Relaxed structures from a DFT study of Co(CH3CH(CH2)NC(CH3)NCH(CH3)CH3)(iPr-amd) adsorbed on Co(0001)

They can include metastable forms and reference structures, such as a clean host or a free molecule. Learned potentials proposed many of the starting structures, and made any amorphous part.

A slab (C16Co101H33N4, net moment 165.5 μB), relaxed in rev-vdW-DF2 with the first 50 atoms held:
154
Lattice="12.3913 0 0 -6.1956 10.7311 0 0 0 25" pbc="T T F"
Co 0 1.431 6
Co 2.478 1.431 6
Co 4.956 1.431 6
Co 7.435 1.431 6
Co 9.913 1.431 6
Co -1.239 3.577 6
Co 1.239 3.577 6
Co 3.717 3.577 6
Co 6.196 3.577 6
Co 8.674 3.577 6
Co -2.478 5.723 6
Co 0 5.723 6
Co 2.478 5.723 6
Co 4.957 5.723 6
Co 7.435 5.723 6
Co -3.717 7.87 6
Co -1.239 7.87 6
Co 1.239 7.87 6
Co 3.717 7.87 6
Co 6.196 7.87 6
Co -4.957 10.016 6
Co -2.478 10.016 6
Co 0 10.016 6
Co 2.478 10.016 6
Co 4.957 10.016 6
Co 1.239 0.715 8.001
Co 3.717 0.715 8.001
Co 6.196 0.715 8.001
Co 8.674 0.715 8.001
Co 11.152 0.715 8.001
Co 0 2.862 8.001
Co 2.478 2.862 8.001
Co 4.957 2.862 8.001
Co 7.435 2.862 8.001
Co 9.913 2.862 8.001
Co -1.239 5.008 8.001
Co 1.239 5.008 8.001
Co 3.717 5.008 8.001
Co 6.196 5.008 8.001
Co 8.674 5.008 8.001
Co -2.478 7.154 8.001
Co 0 7.154 8.001
Co 2.478 7.154 8.001
Co 4.957 7.154 8.001
Co 7.435 7.154 8.001
Co -3.717 9.3 8.001
Co -1.239 9.3 8.001
Co 1.239 9.3 8.001
Co 3.717 9.3 8.001
Co 6.196 9.3 8.001
Co 2.483 1.433 10.027
Co 4.957 1.433 10.03
Co 7.437 1.436 10.027
Co 3.711 3.581 10.029
Co 6.196 3.575 10.025
Co 0.011 5.746 9.977
Co 2.481 5.724 10.024
Co 4.951 5.73 10.027
Co 1.237 7.873 10.035
Co 3.722 7.877 10.027
Co 6.209 7.866 10.025
Co -4.954 10.019 10.02
Co -2.465 10.013 10.034
Co -0.003 10.012 10.042
Co 2.476 10.017 10.034
Co 4.958 10.026 10.023
Co 9.906 1.449 10.053
Co 0.004 1.458 10.062
Co -1.24 3.538 10.085
Co 1.209 3.569 10.064
Co 8.698 3.592 10.088
Co -2.507 5.728 10.065
Co 7.442 5.721 10.067
Co -3.711 7.856 10.067
Co -1.257 7.862 10.07
Co 11.166 0.709 11.948
Co -1.181 5.027 11.861
Co 1.255 5.041 11.938
Co 6.133 4.972 11.948
Co -3.72 9.317 11.947
Co 6.198 9.304 11.943
Co 1.254 0.719 11.95
Co 3.721 0.718 11.961
Co 6.189 0.739 11.958
Co 8.656 0.703 11.956
Co 2.48 2.859 11.967
Co 4.939 2.853 11.972
Co 7.4 2.856 11.968
Co 3.706 5.006 11.968
Co 7.406 7.144 12.028
Co 0.033 7.213 12.002
Co 2.503 7.152 11.959
Co 4.948 7.159 11.955
Co -1.228 9.315 12.014
Co 1.265 9.294 11.974
Co 3.732 9.298 11.958
Co -2.444 7.14 12.141
Co 9.86 2.816 12.167
Co 8.591 5.014 12.168
Co 0.024 2.87 12.322
N 7.992 6.353 13.715
C -0.313 8.352 13.736
Co -2.037 4.621 13.884
H -0.972 9.266 13.88
H 8.695 0.266 14.079
N 10.218 2.645 14.106
C -3.307 7.193 14.077
C -0.766 2.383 14.224
H 2.57 2.626 14.195
N -0.076 3.578 14.158
N -2.086 6.553 14.169
H 0.656 8.691 14.164
H 6.427 5.136 14.276
H 5.55 7.53 14.311
H -4.532 8.916 14.45
H 11.58 0.252 14.569
H 0.802 0.966 14.646
H 1.422 4.918 14.554
H -0.097 6.423 14.604
C -0.844 7.229 14.658
H -2.808 9.22 14.722
H 8.31 2.648 14.827
C 6.999 5.953 14.766
C -3.602 8.473 14.833
C -0.25 1.136 14.905
C 1.051 3.987 15.03
C 8.92 0.636 15.101
C 9.241 2.13 15.116
C 2.26 3.058 15.166
C 5.975 7.012 15.189
H 9.726 0.011 15.51
H 3.116 3.641 15.542
H 8.013 0.463 15.704
H 8.441 4.622 15.667
H 5.146 6.513 15.716
H 2.078 2.228 15.864
H 6.4 7.768 15.866
H -3.731 8.267 15.911
H -0.331 1.205 16.006
C 7.701 5.366 15.984
C -0.914 7.67 16.131
H -1.397 8.647 16.258
C 0.511 4.326 16.425
H -0.366 4.984 16.366
C 9.617 2.551 16.547
H 0.111 7.752 16.522
H 9.986 3.585 16.589
H 6.973 4.875 16.648
H 8.223 6.139 16.569
H -1.453 6.931 16.745
H 10.389 1.896 16.974
H 0.218 3.411 16.962
H 1.289 4.832 17.018
H 8.73 2.479 17.195

A slab (C16Co101H33N4, net moment 166.8 μB), relaxed in rev-vdW-DF2 with the first 50 atoms held:
154
Lattice="12.3913 0 0 -6.1956 10.7311 0 0 0 25" pbc="T T F"
Co 0 1.431 6
Co 2.478 1.431 6
Co 4.956 1.431 6
Co 7.435 1.431 6
Co 9.913 1.431 6
Co -1.239 3.577 6
Co 1.239 3.577 6
Co 3.717 3.577 6
Co 6.196 3.577 6
Co 8.674 3.577 6
Co -2.478 5.723 6
Co 0 5.723 6
Co 2.478 5.723 6
Co 4.957 5.723 6
Co 7.435 5.723 6
Co -3.717 7.87 6
Co -1.239 7.87 6
Co 1.239 7.87 6
Co 3.717 7.87 6
Co 6.196 7.87 6
Co -4.957 10.016 6
Co -2.478 10.016 6
Co 0 10.016 6
Co 2.478 10.016 6
Co 4.957 10.016 6
Co 1.239 0.715 8.001
Co 3.717 0.715 8.001
Co 6.196 0.715 8.001
Co 8.674 0.715 8.001
Co 11.152 0.715 8.001
Co 0 2.862 8.001
Co 2.478 2.862 8.001
Co 4.957 2.862 8.001
Co 7.435 2.862 8.001
Co 9.913 2.862 8.001
Co -1.239 5.008 8.001
Co 1.239 5.008 8.001
Co 3.717 5.008 8.001
Co 6.196 5.008 8.001
Co 8.674 5.008 8.001
Co -2.478 7.154 8.001
Co 0 7.154 8.001
Co 2.478 7.154 8.001
Co 4.957 7.154 8.001
Co 7.435 7.154 8.001
Co -3.717 9.3 8.001
Co -1.239 9.3 8.001
Co 1.239 9.3 8.001
Co 3.717 9.3 8.001
Co 6.196 9.3 8.001
Co 4.941 1.436 10.036
Co 7.432 1.433 10.032
Co 9.911 1.432 10.023
Co -1.24 3.571 10.027
Co 1.237 3.58 10.028
Co 3.707 3.576 10.036
Co 6.191 3.573 10.042
Co 8.668 3.577 10.039
Co -2.479 5.721 10.031
Co -0.002 5.721 10.032
Co 4.95 5.719 10.035
Co 7.433 5.718 10.036
Co -3.722 7.873 10.026
Co -1.235 7.877 10.031
Co 1.257 7.857 10.045
Co 6.194 7.87 10.012
Co -2.488 10.019 10.035
Co -0.006 10.023 10.019
Co 0.015 1.405 10.064
Co 2.45 1.417 10.081
Co 2.479 5.744 10.051
Co 3.71 7.885 10.095
Co -4.966 10.036 10.067
Co 2.499 10.013 10.059
Co 4.935 10.008 10.084
Co 1.197 9.329 11.912
Co 3.73 0.704 12.006
Co 8.67 0.746 11.972
Co 11.113 0.74 12.002
Co 6.207 0.757 11.956
Co -0.003 2.878 11.955
Co 2.47 2.873 11.966
Co 4.945 2.866 11.978
Co 7.431 2.873 11.989
Co 9.908 2.872 11.959
Co -1.237 5 11.971
Co 1.242 5.018 11.972
Co 3.715 5.001 11.977
Co 6.196 4.995 11.978
Co 8.672 5.004 11.981
Co -2.469 7.122 11.951
Co -0.012 7.139 11.951
Co 4.999 7.129 11.957
Co 7.452 7.14 11.952
Co 6.213 9.249 11.988
Co -3.702 9.277 11.981
Co -1.232 9.321 11.979
Co 2.499 7.172 12.105
Co 1.21 0.698 12.234
Co 3.668 9.319 12.232
C -2.629 10.141 13.645
N 2.892 8.234 13.783
H -3.319 9.252 13.808
H 1.054 9.272 13.81
Co 5.363 10.158 13.936
H -1.658 9.771 14.052
N 1.605 0.717 14.198
H -1.138 3.804 14.406
H 3.599 1.414 14.499
H 0.574 6.873 14.472
C 2.999 0.482 14.606
H 6.958 6.556 14.577
C 1.703 8.745 14.562
C 3.869 7.702 14.652
H 7.644 8.188 14.679
H 2.748 5.877 14.782
N -0.522 1.161 14.88
H 9.895 1.665 14.865
N 4.936 8.415 14.913
C 0.77 1.451 14.976
H 4.472 5.682 15.138
H 2.694 10.592 15.087
C 0.801 7.681 15.19
H 1.095 3.531 15.255
C 3.605 6.347 15.277
C 7.169 7.39 15.268
C -1.541 3.481 15.381
C 10.77 1.951 15.477
H 9.83 3.888 15.453
H -0.154 8.151 15.477
C 2.089 9.814 15.574
C 1.315 2.597 15.796
H 2.403 2.537 15.895
C 5.894 7.901 15.926
H 7.884 7.037 16.028
H 1.182 10.286 15.983
C -3.044 10.691 16.047
H 1.24 7.24 16.098
H -3.477 9.684 16.133
H -0.941 3.935 16.183
H -1.973 10.626 16.296
H 3.404 6.426 16.36
H 2.662 9.391 16.415
H 5.432 7.06 16.464
H 6.56 9.903 16.481
H 2.672 0.606 16.795
H 0.864 2.661 16.795
C 10.497 1.513 16.92
H 10.345 0.429 16.983
C 6.164 8.996 16.957
H 9.59 2.012 17.295
H 5.242 9.265 17.493
H 11.333 1.783 17.584
H 6.899 8.64 17.694

A slab (C16Co101H33N4, net moment 163.7 μB), relaxed in rev-vdW-DF2 with the first 50 atoms held:
154
Lattice="12.3913 0 0 -6.1956 10.7311 0 0 0 25" pbc="T T F"
Co 0 1.431 6
Co 2.478 1.431 6
Co 4.956 1.431 6
Co 7.435 1.431 6
Co 9.913 1.431 6
Co -1.239 3.577 6
Co 1.239 3.577 6
Co 3.717 3.577 6
Co 6.196 3.577 6
Co 8.674 3.577 6
Co -2.478 5.723 6
Co 0 5.723 6
Co 2.478 5.723 6
Co 4.957 5.723 6
Co 7.435 5.723 6
Co -3.717 7.87 6
Co -1.239 7.87 6
Co 1.239 7.87 6
Co 3.717 7.87 6
Co 6.196 7.87 6
Co -4.957 10.016 6
Co -2.478 10.016 6
Co 0 10.016 6
Co 2.478 10.016 6
Co 4.957 10.016 6
Co 1.239 0.715 8.001
Co 3.717 0.715 8.001
Co 6.196 0.715 8.001
Co 8.674 0.715 8.001
Co 11.152 0.715 8.001
Co 0 2.862 8.001
Co 2.478 2.862 8.001
Co 4.957 2.862 8.001
Co 7.435 2.862 8.001
Co 9.913 2.862 8.001
Co -1.239 5.008 8.001
Co 1.239 5.008 8.001
Co 3.717 5.008 8.001
Co 6.196 5.008 8.001
Co 8.674 5.008 8.001
Co -2.478 7.154 8.001
Co 0 7.154 8.001
Co 2.478 7.154 8.001
Co 4.957 7.154 8.001
Co 7.435 7.154 8.001
Co -3.717 9.3 8.001
Co -1.239 9.3 8.001
Co 1.239 9.3 8.001
Co 3.717 9.3 8.001
Co 6.196 9.3 8.001
Co -0.009 1.436 10.031
Co 2.47 1.431 10.03
Co 4.953 1.435 10.018
Co 7.437 1.427 10.013
Co 9.918 1.42 10.019
Co 1.233 3.575 10.022
Co 3.715 3.583 10.027
Co 6.194 3.597 10.034
Co 8.679 3.57 10.018
Co 2.472 5.725 10.023
Co 1.222 7.855 10.035
Co 3.722 7.863 10.035
Co -4.974 10.013 10.029
Co -2.485 10.02 10.012
Co 0.004 10.013 10.008
Co 2.48 10.01 10.02
Co 4.972 10.001 10.047
Co -1.247 3.611 10.068
Co -2.485 5.724 10.128
Co -0.037 5.725 10.092
Co 4.975 5.734 10.062
Co 7.446 5.712 10.087
Co -3.708 7.853 10.056
Co -1.229 7.853 10.055
Co 6.218 7.861 10.084
Co 6.187 0.721 11.928
Co 7.41 2.816 11.932
Co 9.937 2.803 11.948
Co 4.938 2.873 11.95
Co 1.258 5.003 11.949
Co 1.233 9.294 11.941
Co 3.678 9.327 11.945
Co -3.754 9.374 11.933
Co -1.223 9.356 11.926
Co 1.221 0.721 11.973
Co 3.701 0.739 11.955
Co 8.671 0.705 11.951
Co 11.158 0.708 11.968
Co 0.008 2.858 11.962
Co 2.481 2.862 11.959
Co 3.71 5.013 11.961
Co 2.453 7.147 11.951
Co 4.93 7.189 12.018
Co 8.633 4.839 12.066
Co 6.171 5.025 12.092
Co -0.006 7.125 12.121
Co 7.483 7.122 12.057
Co -2.456 7.33 12.078
Co 6.166 9.28 12.078
Co -1.241 4.992 12.21
C 5.529 8.382 13.811
H 4.726 7.584 13.886
H 6.832 2.044 13.999
N 7.995 4.589 13.995
Co -3.128 6.088 14.021
N -1.921 7.589 14.008
H -0.638 10.054 14.02
H 0.453 3.065 14.091
C 6.828 5.434 14.06
N 7.4 6.745 14.05
C -0.715 6.796 14.075
N -1.245 5.442 14.151
H 5.039 9.239 14.312
H -3.078 9.224 14.429
H 0.893 8.165 14.533
H 9.152 3.021 14.594
H 5.256 4.082 14.644
H -4.908 8.715 14.598
C 6.73 7.916 14.66
H 1.362 4.441 14.76
H 4.822 5.777 14.775
C 5.642 5.068 14.93
H 1.256 6.478 14.883
C 0.462 7.235 14.925
C -2.193 8.758 14.9
C 7.192 2.328 15.009
C 8.212 3.469 14.962
C 0.522 3.757 14.952
C -1.131 9.857 14.994
H -1.576 3.695 15.162
C -0.804 4.476 15.206
H 4.571 0.065 15.29
H 7.682 1.437 15.431
H 6.314 2.562 15.627
H -0.347 9.63 15.729
H 0.775 3.139 15.829
H 5.896 5.057 16.005
H 0.183 7.4 15.98
C 6.339 7.774 16.146
H 5.347 7.323 16.275
H -3.287 7.471 16.285
C -2.579 8.31 16.314
C 8.434 4 16.386
H 9.028 4.923 16.379
C -0.786 5.041 16.64
H 6.305 8.778 16.595
H 7.068 7.177 16.713
H -1.568 5.79 16.809
H -3.056 9.147 16.848
H 7.483 4.208 16.895
H 0.184 5.489 16.89
H -1.696 8.005 16.895
H 8.971 3.248 16.985
H -0.955 4.214 17.346

A slab (C16Co101H33N4, net moment 166.5 μB), relaxed in rev-vdW-DF2 with the first 50 atoms held:
154
Lattice="12.3913 0 0 -6.1956 10.7311 0 0 0 25" pbc="T T F"
Co 0 1.431 6
Co 2.478 1.431 6
Co 4.956 1.431 6
Co 7.435 1.431 6
Co 9.913 1.431 6
Co -1.239 3.577 6
Co 1.239 3.577 6
Co 3.717 3.577 6
Co 6.196 3.577 6
Co 8.674 3.577 6
Co -2.478 5.723 6
Co 0 5.723 6
Co 2.478 5.723 6
Co 4.957 5.723 6
Co 7.435 5.723 6
Co -3.717 7.87 6
Co -1.239 7.87 6
Co 1.239 7.87 6
Co 3.717 7.87 6
Co 6.196 7.87 6
Co -4.957 10.016 6
Co -2.478 10.016 6
Co 0 10.016 6
Co 2.478 10.016 6
Co 4.957 10.016 6
Co 1.239 0.715 8.001
Co 3.717 0.715 8.001
Co 6.196 0.715 8.001
Co 8.674 0.715 8.001
Co 11.152 0.715 8.001
Co 0 2.862 8.001
Co 2.478 2.862 8.001
Co 4.957 2.862 8.001
Co 7.435 2.862 8.001
Co 9.913 2.862 8.001
Co -1.239 5.008 8.001
Co 1.239 5.008 8.001
Co 3.717 5.008 8.001
Co 6.196 5.008 8.001
Co 8.674 5.008 8.001
Co -2.478 7.154 8.001
Co 0 7.154 8.001
Co 2.478 7.154 8.001
Co 4.957 7.154 8.001
Co 7.435 7.154 8.001
Co -3.717 9.3 8.001
Co -1.239 9.3 8.001
Co 1.239 9.3 8.001
Co 3.717 9.3 8.001
Co 6.196 9.3 8.001
Co 0.004 1.422 10.038
Co 4.951 1.436 10.041
Co 7.435 1.425 10.038
Co 9.911 1.424 10.03
Co -1.249 3.577 10.012
Co 1.244 3.603 10.049
Co 6.2 3.572 10.036
Co 8.669 3.576 10.037
Co -2.483 5.728 10.03
Co 7.43 5.726 10.033
Co -3.716 7.874 10.031
Co -1.245 7.87 10.036
Co 1.224 7.878 10.002
Co 6.202 7.878 10.011
Co -4.955 10.025 10.046
Co -2.475 10.023 10.037
Co -0.001 10.024 10.035
Co 2.475 1.437 10.052
Co 3.719 3.603 10.077
Co 0.023 5.715 10.058
Co 2.481 5.702 10.094
Co 4.933 5.711 10.053
Co 3.713 7.882 10.054
Co 2.493 10.001 10.062
Co 4.937 10.004 10.081
Co -0.012 2.877 11.912
Co -1.276 5.006 11.943
Co 5.021 7.123 11.944
Co 1.247 0.713 12.026
Co 3.724 0.715 11.986
Co 6.197 0.719 11.985
Co 8.667 0.714 11.97
Co 11.156 0.741 11.992
Co 7.439 2.849 11.983
Co 2.479 2.852 11.971
Co 4.959 2.854 11.968
Co 9.896 2.859 11.957
Co 6.219 4.992 11.963
Co 8.666 5.005 11.982
Co 7.453 7.147 11.957
Co -2.482 7.151 11.981
Co -0.027 7.162 11.966
Co 2.39 7.166 11.953
Co -3.673 9.286 11.963
Co -1.235 9.306 11.98
Co 1.22 9.311 11.967
Co 6.243 9.316 11.989
Co 3.713 9.275 12.146
Co 1.216 5.001 12.161
Co 3.704 5.044 12.211
C 12.251 0.031 13.63
Co 3.643 7.123 13.844
H 11.453 0.787 13.895
H -0.68 4.152 13.862
H 6.285 8.601 13.898
H 5.511 4.607 14.023
H 0.8 0.455 14.062
N 4.284 9.053 14.097
N 1.239 4.772 14.161
N 3.544 5.141 14.255
C 5.689 9.448 14.352
H 0.157 9.217 14.595
H 4.173 2.597 14.842
C -0.078 4.418 14.765
H -0.841 6.458 14.777
H 8.613 0.522 14.856
C 4.829 4.675 14.9
C 2.336 4.871 14.884
C 3.301 9.33 15.05
H 0.609 2.397 15.214
H 5.636 6.646 15.278
N 2.6 8.26 15.281
C -0.858 5.561 15.415
H 5.814 2.849 15.458
C 4.791 3.258 15.473
H -1.911 5.25 15.509
H 10.212 0.553 15.606
H -1.112 2.708 15.551
C -0.099 3.139 15.611
C 3.077 10.72 15.567
C 0.285 9.187 15.69
C 5.506 5.693 15.817
H 0.979 7.191 15.85
C 6.116 9.464 15.828
H -5.176 9.456 15.88
H 0.491 10.209 16.039
H 6.514 5.327 16.074
C 1.376 8.187 16.083
H -0.676 8.871 16.126
C 2.307 4.739 16.389
H -0.498 5.819 16.424
H 5.741 8.579 16.363
H 5.764 10.366 16.351
H 4.429 3.212 16.509
H 8.805 0 16.558
H 0.123 3.311 16.673
H 2.354 3.687 16.7
H 1.385 5.165 16.798
H 3.152 5.266 16.841
H 4.966 5.892 16.754
C 1.688 8.21 17.584
H 2.471 7.478 17.832
H 2.032 9.2 17.916
H 0.783 7.96 18.159

A slab (C16Co101H33N4, net moment 166.1 μB), relaxed in rev-vdW-DF2 with the first 50 atoms held:
154
Lattice="12.3913 0 0 -6.1956 10.7311 0 0 0 25" pbc="T T F"
Co 0 1.431 6
Co 2.478 1.431 6
Co 4.956 1.431 6
Co 7.435 1.431 6
Co 9.913 1.431 6
Co -1.239 3.577 6
Co 1.239 3.577 6
Co 3.717 3.577 6
Co 6.196 3.577 6
Co 8.674 3.577 6
Co -2.478 5.723 6
Co 0 5.723 6
Co 2.478 5.723 6
Co 4.957 5.723 6
Co 7.435 5.723 6
Co -3.717 7.87 6
Co -1.239 7.87 6
Co 1.239 7.87 6
Co 3.717 7.87 6
Co 6.196 7.87 6
Co -4.957 10.016 6
Co -2.478 10.016 6
Co 0 10.016 6
Co 2.478 10.016 6
Co 4.957 10.016 6
Co 1.239 0.715 8.001
Co 3.717 0.715 8.001
Co 6.196 0.715 8.001
Co 8.674 0.715 8.001
Co 11.152 0.715 8.001
Co 0 2.862 8.001
Co 2.478 2.862 8.001
Co 4.957 2.862 8.001
Co 7.435 2.862 8.001
Co 9.913 2.862 8.001
Co -1.239 5.008 8.001
Co 1.239 5.008 8.001
Co 3.717 5.008 8.001
Co 6.196 5.008 8.001
Co 8.674 5.008 8.001
Co -2.478 7.154 8.001
Co 0 7.154 8.001
Co 2.478 7.154 8.001
Co 4.957 7.154 8.001
Co 7.435 7.154 8.001
Co -3.717 9.3 8.001
Co -1.239 9.3 8.001
Co 1.239 9.3 8.001
Co 3.717 9.3 8.001
Co 6.196 9.3 8.001
Co -0.011 1.422 10.034
Co 2.462 1.436 10
Co 9.905 1.424 10.043
Co -1.246 3.572 10.032
Co 1.227 3.575 10.032
Co 3.712 3.574 10.019
Co 6.198 3.578 10.031
Co 8.678 3.573 10.033
Co 0.001 5.72 10.024
Co 2.467 5.731 10.024
Co 4.959 5.723 10.023
Co 7.441 5.729 10.03
Co -1.256 7.846 10.007
Co 3.711 7.874 10.045
Co 6.206 7.87 10.033
Co -2.494 10.013 10.047
Co 4.949 10.007 10.044
Co 4.978 1.421 10.055
Co 7.42 1.418 10.074
Co -2.483 5.749 10.056
Co -3.69 7.888 10.11
Co 1.235 7.9 10.055
Co -4.933 10.003 10.068
Co 0.025 10.042 10.07
Co 2.482 10 10.079
Co 3.671 0.783 11.937
Co -1.233 4.979 11.945
Co 3.712 5 11.937
Co 0.012 7.136 11.936
Co -1.19 9.239 11.903
Co 1.216 0.74 11.961
Co 8.69 0.721 11.985
Co 11.142 0.692 11.978
Co -0.011 2.849 11.983
Co 2.453 2.879 11.951
Co 4.949 2.904 11.958
Co 7.441 2.87 11.971
Co 9.912 2.852 11.978
Co 1.235 4.995 11.963
Co 6.204 5.018 11.958
Co 8.659 4.995 11.958
Co 2.474 7.138 11.984
Co 4.99 7.142 11.961
Co 7.432 7.147 11.974
Co 6.206 9.302 11.964
Co -2.47 7.141 12.143
Co 3.74 9.239 12.069
Co 1.244 9.347 12.113
Co 6.162 0.766 12.206
Co -3.713 9.306 12.177
H 2.736 6.959 13.711
C 3.263 7.99 13.728
Co -1.826 10.318 13.743
H 5.144 3.353 13.945
H -1.623 5.333 13.888
H 1.522 0.192 14.14
N -2.479 7.176 14.143
N 1.39 9.58 14.078
H 4.223 7.7 14.202
N -3.426 9.312 14.244
N 5.971 0.554 14.265
H 3.819 2.276 14.52
H 7.502 2.879 14.468
H 6.271 8.98 14.496
H 0.13 6.883 14.647
C 2.459 8.811 14.745
C 4.78 2.73 14.797
C -1.835 5.989 14.766
C 0.548 10.262 14.83
H 3.885 10.429 14.818
C -2.954 8.165 14.876
C -4.398 10.216 14.949
C 5.828 1.714 15.213
H 8.64 5.065 15.172
C 7.177 2.405 15.413
C -0.456 6.275 15.358
C 6.707 9.522 15.353
H 0.08 5.323 15.498
H 2.006 8.092 15.459
C 3.384 9.746 15.523
H 4.608 3.446 15.618
C -2.752 5.12 15.63
H 7.971 1.706 15.716
H -2.342 4.098 15.656
H 5.989 10.289 15.67
H 3.416 0.562 15.991
H 1.831 1.354 16.039
H 4.145 9.153 16.048
C 2.336 0.377 16.089
H 5.497 1.314 16.187
H 7.092 3.192 16.178
H 6.84 8.816 16.186
H -0.482 6.795 16.327
C 0.373 9.968 16.31
H 2.853 10.346 16.272
C -3.023 8.07 16.383
H 0.725 8.96 16.554
H -0.694 10.023 16.568
H -2.853 5.469 16.667
H -3.93 7.528 16.691
H -2.166 7.526 16.787
H -3.045 9.057 16.848
H 0.905 10.676 16.964
H -4.053 10.694 17.09
